Relaxed surfaces of TbCN2F (Cmcm)

Miller indices refer to the conventional cell with roughly a = 3.5 Å, b = 8.9 Å, c = 7.5 Å. A slab's termination, or an adsorbate's site, needn't be the most stable one. Unless it was free, the lattice is the bulk crystal's, which may come from another functional.

A (010) slab (6 C, 6 F, 12 N and 6 Tb atoms), relaxed in r2SCAN:
30
Lattice="3.5136 0 0 0 7.4469 0 0 0 31.475" pbc="T T F"
F 0 5.585 7.923
Tb 1.757 5.585 9.326
N 0 4.089 10.101
N 0 7.081 10.101
C 0 0.073 11.233
C 0 3.65 11.233
F 1.757 5.585 12.144
N 0 0.447 12.407
N 0 3.276 12.407
Tb 1.757 1.862 13.408
Tb 0 5.585 13.62
N 1.757 4.134 14.587
N 1.757 7.037 14.587
F 0 1.862 14.854
C 1.757 0 15.738
C 1.757 3.723 15.738
F 0 5.585 16.621
N 1.757 0.41 16.888
N 1.757 3.313 16.888
Tb 0 1.862 17.855
Tb 1.757 5.585 18.067
N 0 4.17 19.068
N 0 7 19.068
F 1.757 1.862 19.331
C 0 3.797 20.242
C 0 7.374 20.242
N 0 0.366 21.374
N 0 3.358 21.374
Tb 1.757 1.862 22.149
F 0 1.862 23.552
